Relaxed structures from a DFT study of interstitial Fe at the 90° Shockley partial in Si (Fd-3m)

They can include metastable forms and reference structures, such as a clean host or a free molecule. Learned potentials proposed many of the starting structures, and made any amorphous part.

The defect in the dipole's cell (FeSi576, charge +2, net moment 2.9 μB), relaxed in r2SCAN:
577
Lattice="18.8602 -18.9094 0.0129 21.0645 18.9094 -0.0214 0 0 15.3992" pbc="T T T"
Si 19.64 -16.148 0.021
Si 21.831 -15.349 0.022
Si 15.072 -12.986 0.016
Si 21.734 -12.991 0.015
Si 17.294 -12.197 0.018
Si 23.92 -12.166 0.012
Si 10.55 -9.861 0.018
Si 17.26 -9.832 0.013
Si 23.891 -9.825 0.008
Si 19.486 -9.05 0.011
Si 19.515 -6.689 0.011
Si 28.32 -5.957 0.014
Si 8.261 -5.883 0.011
Si 15.068 -5.895 0.006
Si 21.743 -5.902 0.006
Si 28.343 -3.62 0.016
Si 8.186 -3.511 0.001
Si 15.166 -3.529 0.004
Si 21.848 -3.541 0.006
Si 3.683 -2.758 0.023
Si 17.439 -2.755 0.003
Si 17.738 -0.405 0.012
Si 1.087 0.399 0.034
Si 20.261 2.749 0.004
Si 34.016 2.733 0.011
Si 7.34 2.788 0.003
Si 13.745 2.893 0.016
Si 29.333 3.433 0.041
Si 22.51 3.544 0.002
Si 15.954 3.604 0.006
Si 36.232 3.559 0.006
Si 29.365 5.833 0.02
Si 16.017 5.94 0.009
Si 22.62 5.904 0.003
Si 31.611 6.647 0.001
Si 18.227 6.71 0.003
Si 24.864 6.678 0.005
Si 24.895 9.046 0.004
Si 18.25 9.058 0.006
Si 13.848 9.815 0.024
Si 20.458 9.849 0
Si 27.13 9.829 0.014
Si 13.827 12.149 0.049
Si 20.424 12.206 0
Si 27.105 12.205 0.003
Si 16.015 12.95 -0.002
Si 22.634 12.994 -0.002
Si 22.538 15.355 -0.003
Si 18.1 16.141 -0.002
Si 30.54 -2.875 0.119
Si 3.35 -0.398 0.084
Si 7.631 0.426 0.074
Si 13.349 0.612 0.263
Si 30.986 -0.577 0.444
Si 11.136 0.615 1.255
Si 33.438 -0.544 1.74
Si 11.719 -3.424 1.807
Si 10.579 2.865 1.76
Si 16.326 -16.138 1.946
Si 18.529 -15.341 1.947
Si 18.422 -12.983 1.94
Si 25.021 -12.962 1.923
Si 13.901 -12.248 1.941
Si 20.63 -12.197 1.938
Si 13.893 -9.857 1.931
Si 20.594 -9.839 1.934
Si 27.18 -9.827 1.906
Si 16.132 -9.059 1.94
Si 29.4 -9.111 1.925
Si 9.432 -9.039 1.944
Si 22.803 -9.043 1.934
Si 29.375 -6.793 1.93
Si 16.164 -6.683 1.942
Si 22.827 -6.692 1.931
Si 9.436 -6.635 1.932
Si 18.41 -5.906 1.937
Si 25.043 -5.913 1.923
Si 11.687 -5.823 1.87
Si 25.13 -3.56 1.925
Si 18.515 -3.541 1.939
Si 33.76 -2.877 1.948
Si 20.766 -2.751 1.927
Si 27.345 -2.787 1.942
Si 14.056 -2.701 1.908
Si 21.045 -0.398 1.91
Si 27.595 -0.43 1.871
Si 23.316 0.391 1.857
Si 37.715 0.411 1.921
Si 23.621 2.741 1.915
Si 4.076 2.759 1.936
Si 16.968 2.756 1.936
Si 32.749 3.395 1.936
Si 19.193 3.546 1.931
Si 25.915 3.492 1.91
Si 6.229 3.605 1.906
Si 12.713 3.728 1.921
Si 32.725 5.811 1.925
Si 19.299 5.903 1.929
Si 25.99 5.869 1.919
Si 12.735 6.035 1.931
Si 14.95 6.736 1.934
Si 21.523 6.697 1.927
Si 8.341 6.761 1.862
Si 28.268 9.031 1.937
Si 14.955 9.065 1.946
Si 21.558 9.058 1.928
Si 17.154 9.848 1.93
Si 23.783 9.845 1.926
Si 17.119 12.193 1.93
Si 23.758 12.211 1.926
Si 19.313 12.99 1.925
Si 25.981 13.008 1.928
Si 19.212 15.342 1.919
Si 21.4 16.145 1.919
Si 21.085 18.505 1.928
Si 31.582 -6.077 2.028
Si 31.586 -3.763 2.02
Si 4.835 -3.535 1.951
Si 7.06 -2.707 1.958
Si 14.529 -0.373 2.01
Si 4.481 0.413 2.003
Si 16.746 0.401 1.96
Si 30.407 2.656 2.022
Si 28.251 6.631 1.958
Si 6.793 -0.341 2.109
Si 29.785 0.361 2.311
Fe 31.439 -1.47 2.458
Si 11.234 -0.343 3.463
Si 34.343 0.367 3.745
Si 9.47 3.68 3.696
Si 26.086 -9.076 3.839
Si 12.776 -9.028 3.848
Si 26.082 -6.748 3.849
Si 12.791 -6.629 3.826
Si 28.305 -3.745 3.846
Si 21.843 -3.549 3.85
Si 24.069 -2.759 3.845
Si 10.659 -2.649 3.755
Si 24.287 -0.405 3.82
Si 36.625 -0.413 3.818
Si 26.503 0.374 3.763
Si 34.003 2.723 3.841
Si 13.686 2.782 3.827
Si 22.524 3.541 3.841
Si 36.225 3.546 3.843
Si 22.631 5.906 3.846
Si 9.449 6.005 3.765
Si 24.877 6.684 3.841
Si 24.912 9.061 3.845
Si 27.148 12.252 3.848
Si 22.624 12.985 3.849
Si 22.52 15.343 3.844
Si 18.117 16.144 3.848
Si 19.647 -16.144 3.873
Si 21.836 -15.343 3.872
Si 15.069 -12.999 3.862
Si 21.732 -12.991 3.864
Si 17.292 -12.207 3.864
Si 23.926 -12.197 3.858
Si 10.548 -9.867 3.864
Si 23.885 -9.853 3.855
Si 17.262 -9.842 3.86
Si 19.486 -9.058 3.858
Si 19.517 -6.697 3.857
Si 28.299 -6.053 3.856
Si 15.052 -5.869 3.864
Si 21.74 -5.905 3.854
Si 8.323 -5.803 3.865
Si 34.822 -3.613 3.894
Si 15.125 -3.492 3.87
Si 8.312 -3.389 3.856
Si 3.659 -2.767 3.867
Si 17.418 -2.742 3.865
Si 3.337 -0.406 3.873
Si 17.722 -0.392 3.921
Si 1.105 0.406 3.852
Si 13.43 0.425 3.901
Si 19.992 0.397 3.868
Si 20.273 2.75 3.853
Si 26.987 2.7 3.87
Si 7.296 2.891 3.858
Si 15.902 3.552 3.856
Si 29.359 5.823 3.91
Si 15.994 5.905 3.859
Si 31.609 6.639 3.856
Si 18.209 6.688 3.852
Si 11.643 6.768 3.852
Si 18.239 9.04 3.852
Si 11.637 9.088 3.86
Si 13.857 9.808 3.88
Si 20.448 9.838 3.852
Si 27.151 9.86 3.854
Si 13.85 12.132 3.927
Si 20.416 12.196 3.851
Si 16.027 12.954 3.867
Si 29.326 3.421 3.97
Si 30.446 -2.924 4.082
Si 7.704 0.601 4.125
Si 29.911 -0.614 4.534
Si 9.907 0.605 5.125
Si 27.671 -0.632 5.503
Si 10.446 2.849 5.629
Si 11.709 -3.434 5.74
Si 33.433 -0.428 5.732
Si 37.731 0.405 5.735
Si 8.357 6.745 5.715
Si 16.308 -16.148 5.795
Si 18.516 -15.352 5.797
Si 18.413 -12.992 5.792
Si 25.021 -12.946 5.797
Si 13.942 -12.201 5.786
Si 20.623 -12.207 5.79
Si 13.914 -9.826 5.772
Si 20.584 -9.85 5.787
Si 27.191 -9.831 5.76
Si 22.792 -9.062 5.78
Si 29.398 -9.07 5.794
Si 9.429 -9.045 5.79
Si 16.149 -9.045 5.782
Si 16.177 -6.678 5.779
Si 22.809 -6.715 5.781
Si 29.393 -6.747 5.804
Si 9.434 -6.644 5.787
Si 18.421 -5.904 5.78
Si 25.02 -5.949 5.775
Si 11.68 -5.831 5.764
Si 4.82 -3.551 5.783
Si 25.079 -3.615 5.774
Si 18.528 -3.545 5.778
Si 27.291 -2.911 5.764
Si 33.721 -2.789 5.795
Si 7.03 -2.709 5.772
Si 14.016 -2.695 5.818
Si 20.777 -2.75 5.777
Si 21.059 -0.399 5.787
Si 4.32 0.407 5.826
Si 16.587 0.407 5.844
Si 23.296 0.406 5.766
Si 16.955 2.75 5.783
Si 4.08 2.772 5.785
Si 23.6 2.755 5.776
Si 19.189 3.539 5.774
Si 25.874 3.529 5.774
Si 32.863 3.517 5.792
Si 6.239 3.628 5.802
Si 12.659 3.581 5.754
Si 12.703 5.926 5.763
Si 19.297 5.9 5.776
Si 25.974 5.896 5.776
Si 32.785 5.889 5.777
Si 14.916 6.691 5.784
Si 21.524 6.688 5.772
Si 28.229 6.665 5.805
Si 14.939 9.031 5.802
Si 21.558 9.05 5.774
Si 28.259 9.051 5.785
Si 17.147 9.814 5.778
Si 23.783 9.834 5.772
Si 17.125 12.157 5.78
Si 23.753 12.2 5.771
Si 19.311 12.985 5.777
Si 25.974 12.993 5.771
Si 19.221 15.343 5.775
Si 21.41 16.146 5.773
Si 21.124 18.511 5.759
Si 31.601 -6.012 5.854
Si 31.606 -3.689 5.932
Si 6.528 -0.375 5.885
Si 14.265 -0.334 5.947
Si 30.639 2.686 5.88
Si 31.248 0.38 6.166
Si 9.813 -0.375 7.311
Si 26.769 0.334 7.524
Si 10.409 -2.682 7.598
Si 24.446 -0.411 7.629
Si 34.526 0.377 7.621
Si 9.466 3.673 7.588
Si 9.44 5.995 7.642
Si 19.645 -16.147 7.723
Si 21.834 -15.347 7.722
Si 15.072 -12.99 7.717
Si 21.737 -12.989 7.715
Si 17.293 -12.198 7.718
Si 23.924 -12.162 7.712
Si 10.549 -9.86 7.717
Si 17.26 -9.833 7.713
Si 23.896 -9.82 7.708
Si 19.485 -9.051 7.711
Si 12.784 -9.049 7.698
Si 26.104 -9.041 7.685
Si 12.813 -6.664 7.675
Si 19.515 -6.689 7.711
Si 26.122 -6.701 7.699
Si 8.26 -5.883 7.711
Si 15.067 -5.894 7.705
Si 21.742 -5.902 7.706
Si 28.335 -5.936 7.722
Si 28.383 -3.592 7.726
Si 34.817 -3.633 7.695
Si 8.185 -3.51 7.7
Si 15.166 -3.528 7.704
Si 21.848 -3.541 7.705
Si 3.685 -2.758 7.724
Si 17.438 -2.755 7.703
Si 24.083 -2.753 7.696
Si 17.737 -0.405 7.712
Si 36.734 -0.409 7.676
Si 1.097 0.4 7.742
Si 19.974 0.4 7.692
Si 27.026 2.694 7.658
Si 34.02 2.712 7.718
Si 7.34 2.788 7.703
Si 20.26 2.75 7.704
Si 13.745 2.893 7.716
Si 29.332 3.437 7.736
Si 22.51 3.545 7.701
Si 15.954 3.604 7.706
Si 36.23 3.555 7.709
Si 29.363 5.834 7.716
Si 16.017 5.94 7.71
Si 22.619 5.905 7.702
Si 31.609 6.649 7.699
Si 11.646 6.737 7.682
Si 18.228 6.71 7.703
Si 24.863 6.679 7.703
Si 24.894 9.047 7.703
Si 11.643 9.059 7.69
Si 18.251 9.057 7.707
Si 13.85 9.819 7.726
Si 20.459 9.847 7.701
Si 27.129 9.83 7.712
Si 20.426 12.204 7.702
Si 27.104 12.205 7.702
Si 16.023 12.94 7.694
Si 22.635 12.993 7.699
Si 22.54 15.353 7.698
Si 18.113 16.136 7.697
Si 3.357 -0.398 7.788
Si 7.63 0.426 7.774
Si 13.831 12.151 7.764
Si 30.593 -2.854 7.865
Si 13.349 0.611 7.962
Si 31.14 -0.609 8.35
Si 11.135 0.614 8.955
Si 33.339 -0.604 9.369
Si 11.719 -3.424 9.507
Si 10.579 2.865 9.46
Si 16.327 -16.141 9.645
Si 18.529 -15.342 9.647
Si 18.422 -12.984 9.64
Si 25.023 -12.961 9.623
Si 13.897 -12.25 9.639
Si 20.63 -12.197 9.637
Si 13.891 -9.858 9.63
Si 20.594 -9.839 9.633
Si 27.184 -9.823 9.606
Si 16.131 -9.06 9.639
Si 29.403 -9.1 9.624
Si 9.431 -9.037 9.642
Si 22.803 -9.043 9.633
Si 29.398 -6.781 9.631
Si 16.163 -6.683 9.641
Si 22.829 -6.691 9.63
Si 9.435 -6.634 9.631
Si 18.409 -5.906 9.636
Si 25.044 -5.911 9.622
Si 11.686 -5.822 9.57
Si 25.135 -3.559 9.623
Si 18.515 -3.541 9.638
Si 33.748 -2.893 9.631
Si 20.765 -2.75 9.626
Si 27.351 -2.786 9.648
Si 14.055 -2.7 9.608
Si 21.045 -0.398 9.609
Si 27.6 -0.429 9.567
Si 23.317 0.391 9.557
Si 37.717 0.408 9.625
Si 23.621 2.741 9.613
Si 4.077 2.76 9.637
Si 16.968 2.756 9.636
Si 32.733 3.393 9.629
Si 19.193 3.547 9.632
Si 25.914 3.491 9.607
Si 6.23 3.606 9.607
Si 12.713 3.727 9.62
Si 32.721 5.808 9.62
Si 19.299 5.903 9.63
Si 25.989 5.869 9.617
Si 12.735 6.034 9.63
Si 14.951 6.736 9.635
Si 21.523 6.697 9.627
Si 8.342 6.764 9.562
Si 28.267 9.034 9.635
Si 14.955 9.064 9.647
Si 21.558 9.058 9.629
Si 17.155 9.847 9.631
Si 23.783 9.845 9.627
Si 17.119 12.191 9.633
Si 23.758 12.211 9.627
Si 19.313 12.988 9.627
Si 25.981 13.007 9.629
Si 19.215 15.34 9.622
Si 21.402 16.143 9.621
Si 21.087 18.503 9.633
Si 31.591 -6.016 9.721
Si 4.835 -3.536 9.653
Si 7.059 -2.708 9.659
Si 14.529 -0.373 9.709
Si 4.483 0.413 9.708
Si 16.746 0.401 9.66
Si 30.384 2.653 9.719
Si 28.248 6.636 9.652
Si 31.577 -3.693 9.788
Si 6.794 -0.342 9.811
Si 29.794 0.348 9.985
Si 11.234 -0.343 11.162
Si 34.263 0.348 11.375
Si 9.471 3.68 11.395
Si 26.086 -9.073 11.537
Si 12.776 -9.027 11.547
Si 26.086 -6.746 11.546
Si 12.791 -6.628 11.525
Si 28.302 -6.045 11.548
Si 21.843 -3.548 11.547
Si 24.068 -2.758 11.54
Si 10.659 -2.649 11.455
Si 24.291 -0.404 11.517
Si 36.572 -0.414 11.492
Si 26.509 0.372 11.464
Si 33.989 2.714 11.525
Si 13.686 2.781 11.527
Si 22.525 3.54 11.541
Si 36.214 3.539 11.537
Si 22.631 5.905 11.546
Si 9.449 6.004 11.464
Si 24.877 6.683 11.541
Si 24.913 9.06 11.546
Si 27.148 12.252 11.548
Si 22.519 15.343 11.547
Si 18.11 16.148 11.544
Si 19.647 -16.144 11.573
Si 21.835 -15.343 11.572
Si 15.064 -13.004 11.559
Si 21.732 -12.991 11.563
Si 17.288 -12.21 11.562
Si 23.925 -12.196 11.557
Si 10.547 -9.864 11.562
Si 23.886 -9.852 11.554
Si 17.26 -9.844 11.559
Si 19.485 -9.059 11.557
Si 19.517 -6.698 11.555
Si 15.052 -5.868 11.564
Si 21.74 -5.905 11.553
Si 8.324 -5.804 11.565
Si 28.324 -3.738 11.553
Si 34.818 -3.61 11.58
Si 15.126 -3.491 11.569
Si 8.312 -3.389 11.556
Si 3.658 -2.767 11.569
Si 17.419 -2.742 11.565
Si 3.334 -0.407 11.576
Si 17.723 -0.392 11.62
Si 1.102 0.405 11.556
Si 13.43 0.424 11.601
Si 19.994 0.397 11.568
Si 20.274 2.749 11.553
Si 26.982 2.7 11.569
Si 7.296 2.89 11.558
Si 15.902 3.552 11.556
Si 29.354 5.835 11.607
Si 15.994 5.904 11.559
Si 31.607 6.643 11.551
Si 18.209 6.689 11.553
Si 11.643 6.768 11.551
Si 18.238 9.041 11.554
Si 11.637 9.087 11.557
Si 13.855 9.813 11.578
Si 20.447 9.838 11.554
Si 27.152 9.859 11.555
Si 13.84 12.136 11.61
Si 20.414 12.196 11.553
Si 16.018 12.956 11.566
Si 22.623 12.985 11.55
Si 30.459 -2.876 11.712
Si 29.314 3.439 11.657
Si 7.705 0.601 11.825
Si 29.885 -0.627 12.173
Si 9.908 0.605 12.825
Si 27.69 -0.618 13.209
Si 10.447 2.849 13.328
Si 11.71 -3.434 13.439
Si 33.419 -0.43 13.404
Si 37.69 0.399 13.418
Si 8.356 6.744 13.413
Si 16.3 -16.149 13.488
Si 18.51 -15.354 13.495
Si 18.41 -12.994 13.491
Si 25.021 -12.947 13.496
Si 13.943 -12.198 13.483
Si 20.62 -12.208 13.489
Si 20.583 -9.851 13.485
Si 13.915 -9.823 13.47
Si 27.19 -9.833 13.458
Si 22.791 -9.062 13.478
Si 29.397 -9.072 13.49
Si 9.43 -9.046 13.49
Si 16.15 -9.044 13.482
Si 29.39 -6.751 13.495
Si 16.178 -6.677 13.478
Si 22.81 -6.714 13.479
Si 9.434 -6.645 13.487
Si 31.594 -6.006 13.541
Si 18.422 -5.904 13.48
Si 25.02 -5.947 13.47
Si 11.681 -5.831 13.464
Si 4.82 -3.552 13.483
Si 25.077 -3.61 13.469
Si 18.53 -3.544 13.478
Si 27.285 -2.9 13.452
Si 20.779 -2.75 13.476
Si 33.698 -2.791 13.479
Si 7.03 -2.709 13.472
Si 14.017 -2.695 13.518
Si 21.063 -0.4 13.487
Si 4.321 0.407 13.526
Si 16.588 0.407 13.544
Si 23.3 0.405 13.465
Si 16.956 2.749 13.483
Si 4.079 2.772 13.485
Si 23.601 2.754 13.477
Si 19.19 3.539 13.474
Si 25.874 3.529 13.474
Si 32.864 3.529 13.478
Si 6.238 3.627 13.501
Si 12.66 3.581 13.454
Si 12.703 5.926 13.462
Si 19.298 5.899 13.476
Si 25.974 5.896 13.477
Si 32.786 5.899 13.472
Si 14.916 6.692 13.484
Si 21.525 6.688 13.472
Si 28.229 6.666 13.507
Si 14.938 9.032 13.498
Si 21.558 9.05 13.475
Si 28.26 9.051 13.487
Si 17.144 9.819 13.48
Si 23.783 9.833 13.473
Si 17.118 12.164 13.479
Si 23.753 12.199 13.471
Si 19.306 12.989 13.477
Si 25.975 12.992 13.472
Si 19.211 15.348 13.473
Si 21.403 16.147 13.473
Si 21.098 18.511 13.453
Si 31.578 -3.682 13.581
Si 6.529 -0.375 13.585
Si 14.266 -0.334 13.646
Si 30.63 2.727 13.563
Si 31.236 0.423 13.738
Si 9.814 -0.375 15.01
Si 26.771 0.334 15.223
Si 10.409 -2.682 15.297
Si 24.449 -0.41 15.332
Si 34.495 0.397 15.295
Si 9.466 3.672 15.287
Si 9.44 5.995 15.341
Si 12.785 -9.049 15.398
Si 26.098 -9.05 15.383
Si 12.813 -6.665 15.375
Si 26.109 -6.713 15.396
Si 34.798 -3.619 15.382
Si 24.083 -2.753 15.394
Si 36.71 -0.405 15.378
Si 19.976 0.399 15.391
Si 27.024 2.694 15.361
Si 11.646 6.735 15.381
Si 11.641 9.057 15.387
